Relaxed point defects in CuGa3As2Te2 (P-4m2)

Each is one defect in a periodic cell, named by the atoms that it adds and removes. Nearby atoms may have rearranged, and its site needn't be the most stable one. Unless it was free, the lattice is the bulk crystal's, which may come from another functional.

Cu in place of one Te atom (As16Cu9Ga24Te15, charge -1), relaxed in r2SCAN+rVV10:
64
Lattice="8.1959 8.1959 0 -8.1959 8.1959 0 0 0 11.7329" pbc="T T T"
Cu 0.006 4.118 0.034
Cu -8.185 8.186 0.033
Te -2.062 4.071 1.433
Te 2.097 4.063 1.419
Te -6.096 8.243 1.423
Te 6.136 8.235 1.431
Te -2.009 8.18 1.463
Te 2.053 8.181 1.462
Te -2.01 12.318 1.465
Te 2.049 12.315 1.461
Ga -2.03 2.054 3.107
Ga 2.052 2.056 3.121
Ga -2.057 6.122 3.094
Ga 2.041 6.137 3.102
Ga -6.156 6.165 3.101
Ga 6.141 6.182 3.093
Ga -2.05 10.249 3.087
Ga 2.047 10.249 3.089
As 0.008 2.052 4.49
As -4.091 6.142 4.484
As -0.005 6.112 4.471
As 4.106 6.16 4.483
As -4.086 10.25 4.476
As 0.002 10.249 4.461
As 4.105 10.248 4.464
As -0.005 14.385 4.471
Ga -0.011 8.181 5.83
Ga -0.01 12.316 5.831
Ga 0.008 0.011 5.916
Ga -4.073 4.077 5.885
Ga 0.008 4.094 5.915
Ga 4.066 4.104 5.875
Ga -4.129 8.199 5.875
Ga 4.122 8.224 5.886
As -2.047 8.196 7.225
As 2.034 8.198 7.218
As -2.048 12.301 7.224
As 2.036 12.298 7.218
As -2.03 4.008 7.325
As 2.054 4.03 7.283
As -6.141 8.271 7.283
As 6.165 8.294 7.326
Ga -6.134 6.184 8.549
Ga -2.072 6.121 8.561
Ga 2.063 6.117 8.55
Ga 6.125 6.18 8.562
Ga -2.072 10.249 8.61
Ga 1.997 10.248 8.595
Ga 1.775 2.052 8.903
Ga -1.859 2.053 9.01
Te 0.002 6.066 10.199
Te 4.095 6.148 10.225
Te -4.102 6.151 10.225
Te -4.072 10.247 10.219
Te -0.021 10.246 10.243
Te 4.001 10.249 10.227
Te 0.003 14.431 10.2
Cu -0.002 2.056 10.419
Cu 0.006 8.144 11.674
Cu -4.042 8.209 11.694
Cu 4.064 8.204 11.693
Cu -4.042 12.285 11.695
Cu 0.003 12.349 11.672
Cu 4.06 12.293 11.694

Cu in place of one Te atom (As16Cu9Ga24Te15, charge -3), loosely relaxed in r2SCAN+rVV10:
64
Lattice="8.1959 8.1959 0 -8.1959 8.1959 0 0 0 11.7329" pbc="T T T"
Te -1.843 4.054 1.382
Te 2.176 8.196 1.395
Te 6.343 8.249 1.38
Te 2.185 12.3 1.391
Te 2.177 4.058 1.461
Te -6.022 8.246 1.459
Te -1.962 8.191 1.46
Te -1.955 12.309 1.465
Ga 2.058 10.25 3.046
Ga -2 2.052 3.083
Ga -6.128 6.149 3.057
Ga -2.066 6.111 3.076
Ga 2.066 6.152 3.06
Ga 6.13 6.195 3.078
Ga -2.056 10.249 3.116
Ga -6.082 10.25 3.165
As 0.016 6.16 4.424
As 4.108 10.249 4.431
As 0.018 14.336 4.423
As 0.032 2.052 4.493
As 4.088 6.115 4.474
As -4.108 6.188 4.474
As 0.021 10.249 4.457
As -4.063 10.248 4.568
Ga -4.11 4.12 5.823
Ga -0.02 8.185 5.845
Ga 4.086 8.182 5.822
Ga -0.02 12.312 5.845
Ga 0.069 4.149 5.872
Ga -8.126 8.152 5.871
Ga 3.991 4.108 5.991
Ga -4.205 8.194 5.993
As -2.049 4.109 7.159
As 2.026 8.195 7.227
As 6.147 8.191 7.157
As 2.026 12.302 7.228
As -2.038 8.204 7.281
As -2.039 12.294 7.28
As 1.961 3.938 7.429
As -6.235 8.366 7.429
Ga -1.532 2.051 8.511
Ga -2.022 6.102 8.591
Ga 2.044 6.093 8.555
Ga -6.154 6.21 8.553
Ga 6.175 6.2 8.591
Ga 1.998 10.248 8.594
Ga -2.129 10.249 8.717
Ga 0.928 2.056 9.516
Te 4.191 10.244 10.024
Te -4.08 6.131 10.228
Te 4.118 6.165 10.229
Te -4.261 10.249 10.151
Te 0.03 5.88 10.291
Te 0.01 10.249 10.271
Te 0.03 14.62 10.291
Cu -1.552 2.059 10.915
Cu 0.243 0.653 11.6
Cu 0.252 3.455 11.594
Cu -3.924 4 11.641
Cu 4.257 8.292 11.645
Cu 0.07 8.074 11.665
Cu -3.992 8.245 11.654
Cu -3.986 12.248 11.659
Cu 0.077 12.425 11.665

Cu in place of one Te atom (As16Cu9Ga24Te15, charge -2, atomic moments summing to 0.6 μB), loosely relaxed in r2SCAN+rVV10:
64
Lattice="8.1959 8.1959 0 -8.1959 8.1959 0 0 0 11.7329" pbc="T T T"
Cu -4.045 8.198 0.008
Cu -4.045 12.298 0.006
Te -1.79 4.064 1.408
Te 2.036 4.053 1.383
Te -6.158 8.245 1.386
Te 2.184 8.191 1.411
Te 6.404 8.236 1.409
Te 2.186 12.305 1.413
Te -1.981 8.173 1.49
Te -1.98 12.325 1.489
Ga -1.96 2.052 3.116
Ga -2.099 6.109 3.121
Ga 2.043 6.122 3.054
Ga -6.151 6.177 3.056
Ga 6.097 6.192 3.121
Ga -6.109 10.247 3.086
Ga -2.031 10.249 3.107
Ga 2.083 10.248 3.061
As 0.068 2.054 4.524
As 0 6.131 4.451
As 4.067 6.128 4.511
As -4.128 6.171 4.513
As -4.072 10.248 4.494
As 0.039 10.248 4.455
As 4.135 10.249 4.454
As 0 14.365 4.451
Ga -0.003 8.177 5.827
Ga -0.004 12.319 5.827
Ga -4.059 4.083 5.895
Ga 0.049 4.125 5.915
Ga 4.043 4.081 5.934
Ga -8.148 8.177 5.913
Ga -4.155 8.219 5.934
Ga 4.136 8.217 5.892
As -2.03 8.21 7.249
As 2.026 8.188 7.232
As 2.025 12.311 7.232
As -1.996 4.041 7.298
As 6.198 8.257 7.295
As -2.029 12.286 7.251
As 2.034 3.999 7.377
As -6.164 8.304 7.377
Ga -2.033 6.121 8.574
Ga 2.072 6.117 8.603
Ga -6.122 6.186 8.603
Ga 6.161 6.18 8.575
Ga 1.88 10.25 8.559
Ga -2.106 10.248 8.654
Ga -1.446 2.049 8.947
Ga 1.513 2.057 9.134
Te 4.061 10.25 9.988
Te -4.139 10.248 10.248
Te 0.016 5.896 10.262
Te -4.053 6.115 10.265
Te 4.14 6.187 10.266
Te -0.044 10.252 10.306
Te 0.016 14.607 10.259
Cu 0.113 0.823 10.966
Cu 0.118 3.29 10.979
Cu -1.989 2.053 11.356
Cu -3.9 3.945 11.69
Cu 0.06 8.065 11.702
Cu 4.296 8.358 11.689
Cu 0.063 12.438 11.702

Cu in place of one As atom (As15Cu9Ga24Te16, charge -2), relaxed in r2SCAN+rVV10:
64
Lattice="8.1959 8.1959 0 -8.1959 8.1959 0 0 0 11.7329" pbc="T T T"
Cu -4.031 4.083 0.016
Cu 4.16 8.212 0.013
Cu -0.011 0.02 0.052
Cu -0.014 4.081 0.056
Te -2.042 8.217 1.442
Te -2.042 12.266 1.439
Te 2.073 4.045 1.508
Te -6.118 8.242 1.501
Te 2.091 8.217 1.458
Te 2.092 12.275 1.454
Te -2.015 4.017 1.595
Te 6.179 8.268 1.586
Ga 2.056 6.134 3.068
Ga -6.138 6.158 3.068
Ga -2.052 6.173 3.085
Ga -2.009 10.243 3.125
Ga 2.041 10.247 3.122
Ga -2.054 14.311 3.08
Ga 1.969 2.04 3.366
Ga -1.964 2.033 3.504
As 0.007 6.279 4.435
As 0.005 14.212 4.428
As 4.096 6.137 4.474
As -4.099 6.157 4.475
As -4.009 10.246 4.481
As 0.021 10.246 4.491
As 4.024 10.243 4.538
Cu 0.061 2.054 4.601
Ga 8.133 8.182 5.542
Ga -0.055 4.114 5.554
Ga -4.104 4.114 5.892
Ga -4.101 8.216 5.871
Ga 0 8.231 5.888
Ga 4.088 8.179 5.896
Ga -4.1 12.277 5.872
Ga 0.002 12.261 5.886
As -2.003 4.134 7.183
As 1.979 4.105 7.162
As -6.221 8.198 7.156
As 6.193 8.161 7.182
As -2.05 8.185 7.269
As 2.042 8.181 7.283
As -2.048 12.305 7.267
As 2.045 12.315 7.28
Ga -2.018 2.05 8.511
Ga 1.983 2.052 8.53
Ga -2.082 6.116 8.627
Ga 2.015 6.101 8.62
Ga -6.182 6.2 8.616
Ga 6.117 6.178 8.626
Ga -2.077 10.246 8.619
Ga 2.059 10.249 8.637
Te -0.019 2.05 10.238
Te -4.159 10.247 10.203
Te 4.156 10.247 10.222
Te -0.025 6.118 10.278
Te 4.081 6.142 10.28
Te -4.117 6.153 10.28
Te -0.006 10.244 10.254
Te -0.023 14.374 10.276
Cu 4.073 4.072 11.722
Cu -4.116 8.223 11.719
Cu 0.019 8.187 11.726
Cu 0.019 12.304 11.723

Cu in place of one As atom (As15Cu9Ga24Te16, charge -4), relaxed in r2SCAN+rVV10:
64
Lattice="8.1959 8.1959 0 -8.1959 8.1959 0 0 0 11.7329" pbc="T T T"
Cu -4.104 8.235 0.059
Cu -4.104 12.254 0.062
Te -2.049 4.106 1.455
Te 2.041 4.076 1.488
Te -6.153 8.217 1.487
Te -2.032 8.227 1.509
Te 2.056 8.23 1.468
Te 6.148 8.191 1.454
Te -2.03 12.267 1.511
Te 2.056 12.26 1.471
Ga -2.022 6.132 3.105
Ga 2.043 6.142 3.07
Ga -6.154 6.152 3.072
Ga -2.021 14.362 3.106
Ga -1.787 2.051 3.22
Ga -2.106 10.247 3.218
Ga 2.032 10.244 3.173
Ga 1.612 2.049 3.339
As -4.209 10.245 4.435
As 4.139 10.245 4.387
As 4.104 6.144 4.468
As -4.092 6.15 4.468
As 0.025 6.203 4.494
As -0.015 10.247 4.507
As 0.024 14.29 4.496
Cu -0.14 2.052 4.721
Ga 0.093 4.03 5.709
Ga -8.101 8.27 5.71
Ga -4.046 4.059 5.826
Ga 4.151 8.236 5.826
Ga -4.101 8.231 5.858
Ga 0.014 8.212 5.874
Ga -4.102 12.26 5.858
Ga 0.015 12.281 5.876
As -1.982 4.142 7.187
As 2.093 8.193 7.234
As 6.213 8.15 7.186
As 2.093 12.299 7.236
As 2.069 4.164 7.271
As -6.126 8.133 7.271
As -2.049 8.189 7.25
As -2.05 12.3 7.251
Ga -2.011 2.047 8.489
Ga 2.035 2.051 8.561
Ga -2.15 6.114 8.619
Ga 6.045 6.179 8.619
Ga -2.079 10.245 8.603
Ga 2.07 10.245 8.59
Ga -6.119 6.136 8.656
Ga 2.076 6.161 8.655
Te -0.008 2.047 10.228
Te -0.037 6.164 10.219
Te 0.004 10.243 10.225
Te 4.144 10.245 10.195
Te -0.038 14.319 10.219
Te 4.07 6.118 10.346
Te -4.125 6.172 10.346
Te -4.118 10.246 10.257
Cu 0.002 4.125 11.716
Cu -0.013 8.195 11.727
Cu 4.096 8.228 11.72
Cu -0.012 12.289 11.728
Cu 4.095 12.26 11.721
Cu 0.003 16.36 11.716

Cu in place of one As atom (As15Cu9Ga24Te16, charge -3, atomic moments summing to 0.7 μB), loosely relaxed in r2SCAN+rVV10:
64
Lattice="8.1959 8.1959 0 -8.1959 8.1959 0 0 0 11.7329" pbc="T T T"
Cu -4.056 4.084 0.002
Cu 0.001 4.103 0.017
Cu -4.113 8.237 0.023
Cu 4.137 8.211 0.001
Cu -4.113 12.255 0.025
Cu -0.001 16.381 0.02
Te -2.024 4.067 1.524
Te 2.061 4.066 1.498
Te -6.134 8.23 1.497
Te -2.036 8.233 1.472
Te 2.078 8.218 1.46
Te 6.168 8.229 1.526
Te -2.034 12.258 1.471
Te 2.08 12.274 1.46
Ga 2.054 6.14 3.071
Ga -6.142 6.157 3.071
Ga -2.039 6.163 3.089
Ga 2.032 10.246 3.136
Ga -2.037 14.329 3.089
Ga -2.059 10.246 3.175
Ga 1.795 2.05 3.356
Ga -1.884 2.052 3.368
As 4.105 6.143 4.471
As -4.092 6.151 4.472
As 0.013 6.247 4.458
As -4.109 10.245 4.461
As 0.004 10.246 4.501
As 4.074 10.245 4.46
As 0.014 14.245 4.459
Cu -0.03 2.05 4.684
Ga 0.002 0.012 5.626
Ga 0.003 4.088 5.625
Ga -4.077 4.084 5.862
Ga -4.101 8.22 5.865
Ga 0.006 8.222 5.881
Ga 4.119 8.21 5.862
Ga -4.102 12.271 5.865
Ga 0.005 12.269 5.882
As -1.997 4.142 7.191
As 2.017 4.132 7.209
As -6.178 8.162 7.208
As 6.199 8.151 7.191
As -2.051 8.187 7.259
As 2.067 8.187 7.257
As -2.052 12.303 7.26
As 2.067 12.305 7.257
Ga -2.015 2.048 8.501
Ga 2.004 2.049 8.54
Ga -2.117 6.118 8.628
Ga 2.047 6.127 8.632
Ga -6.15 6.168 8.633
Ga 6.078 6.175 8.629
Ga -2.077 10.245 8.609
Ga 2.069 10.246 8.613
Te -0.014 2.046 10.235
Te -0.029 6.141 10.249
Te -4.139 10.247 10.223
Te 0.001 10.241 10.236
Te 4.152 10.246 10.214
Te -0.029 14.345 10.25
Te 4.072 6.123 10.314
Te -4.124 6.17 10.314
Cu 0.006 8.192 11.728
Cu 0.008 12.291 11.726

Cu in place of one Ga atom (As16Cu9Ga23Te16, charge -2), relaxed in r2SCAN+rVV10:
64
Lattice="8.1959 8.1959 0 -8.1959 8.1959 0 0 0 11.7329" pbc="T T T"
Cu -4.116 8.196 0.022
Cu 0.012 8.197 0
Te -2.021 4.106 1.47
Te 2.077 4.107 1.465
Te -6.147 8.197 1.509
Te -2.033 8.196 1.477
Te 2.08 8.197 1.474
Te 6.18 8.196 1.494
Te -2.022 12.285 1.469
Te 2.077 12.287 1.464
Ga -1.985 2.067 3.139
Ga 1.976 2.073 3.147
Ga -2.065 6.146 3.121
Ga 2.059 6.145 3.116
Ga -2.065 10.246 3.121
Ga 2.059 10.249 3.115
Ga -1.985 14.324 3.136
Ga 1.977 14.32 3.146
As -4.118 6.154 4.483
As 0 6.152 4.48
As 4.116 6.15 4.474
As -4.118 10.24 4.483
As 0.001 10.239 4.48
As 4.115 10.242 4.475
As -0.008 1.983 4.556
As -0.008 14.406 4.555
Ga -0.003 4.068 5.822
Ga -0.003 12.323 5.821
Ga 4.096 4.099 5.863
Cu -8.184 8.193 5.854
Ga -4.141 8.197 5.91
Ga 0 8.196 5.867
Ga 4.141 8.196 5.896
Ga 4.096 12.294 5.862
As 6.237 8.196 7.148
As -2.046 4.09 7.244
As 2.042 4.087 7.243
As -6.22 8.196 7.181
As -2.048 8.196 7.239
As 2.055 8.196 7.234
As -2.045 12.304 7.244
As 2.042 12.305 7.243
Ga -2.074 6.141 8.612
Ga 2.039 6.141 8.608
Ga -6.148 6.205 8.584
Ga 6.119 6.215 8.568
Ga -6.148 10.187 8.583
Ga 6.119 10.178 8.567
Ga -2.074 10.252 8.61
Ga 2.039 10.251 8.609
Te -0.014 2.046 10.225
Te -0.011 6.149 10.244
Te 4.092 6.144 10.249
Te -0.012 10.245 10.244
Te 4.093 10.248 10.248
Te -0.014 14.347 10.226
Te -4.112 6.151 10.262
Te -4.112 10.241 10.261
Cu -4.077 4.098 11.728
Cu 0.016 4.09 11.717
Cu -8.183 8.198 11.72
Cu 4.128 8.196 11.731
Cu -4.079 12.292 11.728
Cu 0.015 12.304 11.716

Ga in place of one Te atom (As16Cu8Ga25Te15, charge -1), loosely relaxed in r2SCAN+rVV10:
64
Lattice="8.1959 8.1959 0 -8.1959 8.1959 0 0 0 11.7329" pbc="T T T"
Cu 0.046 0.153 0.132
Cu 0.042 3.965 0.135
Te 2.066 8.183 1.438
Te 2.062 12.315 1.44
Te -2.062 4.087 1.473
Te 2.138 4.089 1.502
Te -6.056 8.212 1.5
Te -2.003 8.186 1.454
Te 6.137 8.214 1.47
Te -2.006 12.312 1.455
Ga -6.134 6.143 3.114
Ga -2.063 6.143 3.106
Ga 2.063 6.16 3.114
Ga 6.134 6.16 3.106
Ga -2.043 10.249 3.09
Ga 2.032 10.248 3.064
Ga 6.141 10.248 3.123
Ga -6.123 10.248 3.156
As 0 2.053 4.484
As 0.002 6.149 4.457
As -4.096 6.15 4.491
As 4.102 6.152 4.492
As -4.065 10.249 4.506
As 0.003 10.248 4.468
As 4.069 10.248 4.464
As 0.002 14.348 4.459
Ga -0.002 4.119 5.868
Ga 4.085 4.109 5.889
Ga -4.113 8.193 5.889
Ga -0.013 8.19 5.853
Ga 4.088 8.204 5.866
Ga -0.014 12.305 5.854
Ga 4.085 12.293 5.864
Ga -0.003 16.379 5.869
As -2.068 4.069 7.223
As 2.024 8.192 7.245
As 6.13 8.237 7.227
As 2.023 12.304 7.245
As 2.042 4.054 7.252
As -6.156 8.246 7.254
As -2.041 8.192 7.26
As -2.04 12.308 7.262
Ga -2.074 6.102 8.584
Ga 2.04 6.109 8.577
Ga -6.157 6.19 8.58
Ga 6.125 6.202 8.587
Ga -2.083 10.249 8.638
Ga 2.031 10.248 8.62
Ga -1.833 2.059 8.714
Ga 1.771 2.053 8.77
Te -4.111 6.144 10.238
Te 4.085 6.153 10.238
Te -4.134 10.247 10.205
Te 4.103 10.247 10.167
Te -0.008 5.942 10.253
Te -0.013 10.249 10.264
Te -0.007 14.558 10.258
Ga -0.069 2.054 10.392
Cu 0.012 8.095 11.652
Cu -4.054 8.213 11.692
Cu 4.096 8.231 11.683
Cu -4.056 12.281 11.693
Cu 4.092 12.262 11.685
Cu 0.008 12.4 11.652

Ga in place of one Cu atom (As16Cu7Ga25Te16, charge +2), relaxed in r2SCAN+rVV10:
64
Lattice="8.1959 8.1959 0 -8.1959 8.1959 0 0 0 11.7329" pbc="T T T"
Cu -4.087 4.107 0.003
Cu 0.01 4.123 0.04
Ga 8.188 8.202 0.029
Cu -4.086 12.297 0.004
Cu 0.01 12.279 0.039
Te -2.037 4.113 1.475
Te 2.08 4.116 1.472
Te -6.032 8.198 1.486
Te -2.03 8.199 1.466
Te 2.059 8.199 1.477
Te 6.052 8.199 1.513
Te -2.036 12.285 1.476
Te 2.08 12.284 1.471
Ga 2.049 2.115 3.136
Ga -2.037 6.16 3.113
Ga 2.044 6.156 3.117
Ga -2.037 10.238 3.113
Ga 2.044 10.243 3.116
Ga 2.049 14.282 3.137
Ga -2.049 2.124 3.152
Ga -2.049 14.275 3.152
As 0.005 2.048 4.487
As -4.087 6.153 4.478
As 0.003 6.15 4.486
As 4.089 6.152 4.492
As -4.087 10.246 4.478
As 0.004 10.248 4.486
As 4.088 10.246 4.492
As 0.004 14.351 4.488
Ga -0.005 0.004 5.867
Ga -4.097 4.108 5.868
Ga -0.002 4.104 5.865
Ga -4.079 8.199 5.859
Ga 0.002 8.199 5.865
Ga 4.084 8.199 5.871
Ga -4.096 12.291 5.87
Ga -0.002 12.294 5.865
As -2.045 4.099 7.248
As 2.043 4.1 7.247
As -6.14 8.2 7.225
As -2.041 8.199 7.245
As 6.143 8.2 7.241
As -2.045 12.3 7.248
As 2.043 12.297 7.247
As 2.042 8.2 7.251
Ga -6.092 6.163 8.585
Ga -2.046 6.152 8.612
Ga 2.017 6.152 8.617
Ga 6.06 6.159 8.599
Ga -6.092 10.235 8.586
Ga -2.049 10.246 8.611
Ga 2.016 10.247 8.619
Ga 6.059 10.24 8.598
Te -0.007 2.121 10.226
Te -4.09 6.136 10.247
Te -4.09 10.265 10.249
Te -0.006 14.282 10.226
Te -0.013 6.145 10.262
Te 4.063 6.136 10.26
Te -0.017 10.257 10.262
Te 4.064 10.264 10.261
Cu -4.051 8.199 11.67
Cu 0.008 8.202 11.724
Cu 4.057 8.199 11.683

Te in place of one As atom (As31Cu16Ga48Te33, charge +1), relaxed in r2SCAN+rVV10:
128
Lattice="-16.3918 0 0 0 -16.3918 0 -8.1959 -8.1959 11.7329" pbc="T T T"
Cu -12.294 -8.195 0.002
Cu -8.199 -8.202 0.007
Cu -4.105 -8.196 0.002
Cu -12.295 -4.102 0.003
Cu -8.2 -4.097 0.007
Cu -4.105 -4.102 0.002
Te -14.349 -16.417 1.441
Te -2.067 -16.416 1.44
Te -14.351 -12.249 1.438
Te -2.064 -12.248 1.438
Te -10.252 -16.384 1.472
Te -6.16 -16.384 1.471
Te -10.252 -12.282 1.473
Te -6.159 -12.283 1.471
Te -14.354 -8.176 1.468
Te -10.256 -8.186 1.475
Te -6.158 -8.185 1.476
Te -2.06 -8.178 1.47
Te -14.354 -4.096 1.47
Te -10.256 -4.09 1.475
Te -6.16 -4.09 1.475
Te -2.06 -4.094 1.472
Ga -14.127 -14.331 2.968
Ga -2.276 -14.331 2.966
Ga -18.47 -18.446 3.116
Ga -14.329 -18.448 3.114
Ga -10.244 -18.432 3.106
Ga -6.163 -18.432 3.105
Ga -10.215 -14.332 3.1
Ga -6.193 -14.333 3.097
Ga -18.47 -10.217 3.112
Ga -14.326 -10.215 3.11
Ga -10.243 -10.232 3.107
Ga -6.162 -10.233 3.106
Ga -18.453 -6.135 3.118
Ga -14.345 -6.135 3.118
Ga -10.248 -6.137 3.114
Ga -6.157 -6.136 3.114
Te -16.405 -14.347 4.45
As -16.399 -18.486 4.465
As -12.292 -18.447 4.482
As -8.203 -18.445 4.481
As -4.116 -18.45 4.482
As -12.244 -14.344 4.505
As -8.203 -14.344 4.494
As -4.163 -14.344 4.496
As -16.398 -10.2 4.458
As -12.292 -10.24 4.482
As -8.202 -10.241 4.482
As -4.115 -10.238 4.481
As -16.399 -6.147 4.48
As -12.298 -6.147 4.484
As -8.203 -6.147 4.486
As -4.108 -6.148 4.484
Ga -12.285 -16.414 5.866
Ga -8.195 -16.401 5.862
Ga -4.105 -16.414 5.86
Ga -12.284 -12.275 5.866
Ga -8.196 -12.288 5.862
Ga -4.107 -12.276 5.861
Ga -16.394 -8.175 5.872
Ga -12.293 -8.192 5.865
Ga -8.196 -8.195 5.865
Ga -4.1 -8.192 5.867
Ga -16.394 -4.123 5.874
Ga -12.294 -4.104 5.865
Ga -8.197 -4.101 5.865
Ga -4.101 -4.106 5.867
Ga -16.392 -16.572 5.981
Ga -16.392 -12.115 5.977
As -18.443 -20.501 7.248
As -14.341 -20.5 7.245
As -10.246 -20.497 7.243
As -6.146 -20.497 7.245
As -10.24 -16.398 7.249
As -6.147 -16.398 7.247
As -6.148 -12.294 7.248
As -18.443 -8.196 7.248
As -14.341 -8.198 7.245
As -10.245 -8.196 7.244
As -6.146 -8.196 7.245
As -18.463 -16.413 7.276
As -14.321 -16.411 7.275
As -18.462 -12.284 7.274
As -14.32 -12.286 7.274
As -10.24 -12.294 7.25
Ga -18.432 -18.471 8.64
Ga -14.323 -18.471 8.639
Ga -10.234 -18.452 8.613
Ga -6.127 -18.451 8.613
Ga -18.413 -14.348 8.637
Ga -14.338 -14.348 8.638
Ga -10.234 -14.346 8.616
Ga -6.128 -14.346 8.615
Ga -18.432 -10.227 8.64
Ga -14.322 -10.227 8.64
Ga -10.233 -10.241 8.615
Ga -6.129 -10.241 8.615
Ga -18.422 -6.153 8.622
Ga -14.331 -6.153 8.619
Ga -10.236 -6.151 8.612
Ga -6.128 -6.151 8.615
Te -8.184 -22.546 10.243
Te -8.182 -18.44 10.247
Te -8.183 -10.257 10.25
Te -20.475 -22.547 10.253
Te -16.377 -22.546 10.256
Te -12.282 -22.547 10.251
Te -20.479 -18.446 10.26
Te -16.379 -18.449 10.263
Te -12.278 -18.445 10.259
Te -16.376 -14.352 10.271
Te -20.475 -14.35 10.257
Te -12.281 -14.35 10.259
Te -8.182 -14.349 10.252
Te -20.48 -10.255 10.261
Te -16.379 -10.253 10.264
Te -12.277 -10.257 10.259
Cu -20.478 -20.491 11.719
Cu -16.393 -20.494 11.73
Cu -12.311 -20.49 11.716
Cu -8.199 -20.494 11.704
Cu -8.2 -16.391 11.729
Cu -8.2 -12.296 11.73
Cu -20.478 -8.2 11.718
Cu -16.394 -8.195 11.729
Cu -12.312 -8.2 11.715
Cu -8.199 -8.193 11.708

As in place of one Te atom (As33Cu16Ga48Te31, charge -1), relaxed in r2SCAN+rVV10:
128
Lattice="-16.3918 0 0 0 -16.3918 0 -8.1959 -8.1959 11.7329" pbc="T T T"
Cu -12.297 -12.291 -0.001
Cu -4.101 -12.293 0.001
Cu -0.003 -12.294 0.004
Cu -16.394 -8.195 0.008
Cu -12.287 -8.188 0.005
Cu -4.112 -8.188 0.004
Cu -12.288 -4.108 0.005
Cu -4.116 -4.109 0.004
Cu -0.004 -4.1 0.007
Cu -12.297 -0.004 -0.001
Cu -4.102 -0.004 0.001
Cu -0.003 -0.003 0.004
Te -10.221 -8.178 1.444
Te -6.197 -8.18 1.44
Te -10.225 -4.089 1.449
Te -6.198 -4.091 1.444
Te -14.353 -16.386 1.481
Te -10.256 -16.383 1.48
Te -6.16 -16.383 1.481
Te -2.06 -16.386 1.482
Te -14.353 -12.283 1.482
Te -10.255 -12.282 1.478
Te -6.159 -12.283 1.479
Te -2.06 -12.285 1.482
Te -14.349 -8.191 1.478
Te -2.067 -8.191 1.476
Te -14.35 -4.086 1.477
Te -2.069 -4.088 1.474
Ga -6.151 -18.452 3.105
Ga -18.444 -18.439 3.12
Ga -14.352 -18.437 3.122
Ga -10.254 -18.449 3.108
Ga -18.439 -14.335 3.126
Ga -14.353 -14.334 3.123
Ga -10.259 -14.332 3.122
Ga -6.145 -14.332 3.123
Ga -18.442 -10.231 3.122
Ga -14.352 -10.231 3.123
Ga -10.254 -10.211 3.102
Ga -6.149 -10.211 3.102
Ga -18.448 -6.138 3.11
Ga -14.346 -6.138 3.111
Ga -10.251 -6.135 3.085
Ga -6.153 -6.136 3.082
As -16.398 -18.437 4.492
As -12.302 -18.436 4.492
As -8.202 -18.438 4.486
As -4.102 -18.439 4.49
As -16.395 -14.343 4.501
As -12.306 -14.341 4.498
As -8.203 -14.342 4.489
As -4.097 -14.341 4.498
As -16.398 -10.254 4.496
As -12.301 -10.248 4.49
As -8.203 -10.243 4.482
As -4.102 -10.246 4.49
As -16.397 -6.149 4.477
As -12.294 -6.148 4.478
As -8.201 -6.145 4.471
As -4.11 -6.148 4.474
Ga -20.463 -16.39 5.89
Ga -16.393 -16.398 5.894
Ga -12.319 -16.388 5.892
Ga -8.194 -16.391 5.877
Ga -20.463 -12.295 5.891
Ga -16.392 -12.293 5.902
Ga -12.319 -12.296 5.892
Ga -8.194 -12.292 5.873
Ga -20.485 -8.194 5.865
Ga -16.392 -8.196 5.861
Ga -12.299 -8.196 5.865
Ga -8.196 -8.193 5.861
Ga -20.486 -4.102 5.864
Ga -16.392 -4.102 5.859
Ga -12.297 -4.101 5.863
Ga -8.196 -4.101 5.862
As -18.436 -20.494 7.246
As -14.345 -20.495 7.246
As -10.245 -20.493 7.246
As -6.145 -20.492 7.247
As -18.436 -8.204 7.25
As -14.346 -8.204 7.249
As -10.245 -8.2 7.246
As -6.146 -8.2 7.247
As -18.426 -16.364 7.286
As -14.355 -16.366 7.282
As -10.25 -16.39 7.252
As -6.137 -16.389 7.256
As -18.429 -12.335 7.291
As -14.352 -12.334 7.287
As -10.248 -12.302 7.251
As -6.139 -12.302 7.254
Ga -18.416 -18.432 8.608
Ga -14.337 -18.433 8.606
Ga -10.237 -18.44 8.62
Ga -6.128 -18.44 8.622
Ga -10.261 -14.345 8.641
Ga -6.106 -14.345 8.645
Ga -18.414 -10.267 8.612
Ga -14.339 -10.267 8.61
Ga -10.238 -10.252 8.62
Ga -6.128 -10.252 8.622
Ga -18.426 -6.152 8.613
Ga -14.333 -6.152 8.613
Ga -10.233 -6.151 8.616
Ga -6.134 -6.15 8.616
Ga -18.23 -14.351 8.768
Ga -14.526 -14.352 8.761
Te -12.322 -14.35 10.247
Te -20.477 -22.545 10.255
Te -16.38 -22.544 10.257
Te -12.283 -22.546 10.255
Te -8.184 -22.546 10.258
Te -20.472 -18.443 10.255
Te -16.376 -18.434 10.253
Te -12.284 -18.444 10.256
Te -8.184 -18.447 10.258
Te -20.436 -14.349 10.253
As -16.372 -14.342 10.291
Te -8.186 -14.35 10.259
Te -20.473 -10.256 10.256
Te -16.376 -10.265 10.26
Te -12.283 -10.256 10.257
Te -8.184 -10.253 10.257
Cu -16.394 -16.271 11.595
Cu -16.398 -12.413 11.602
Cu -16.396 -20.478 11.726
Cu -16.396 -8.204 11.728
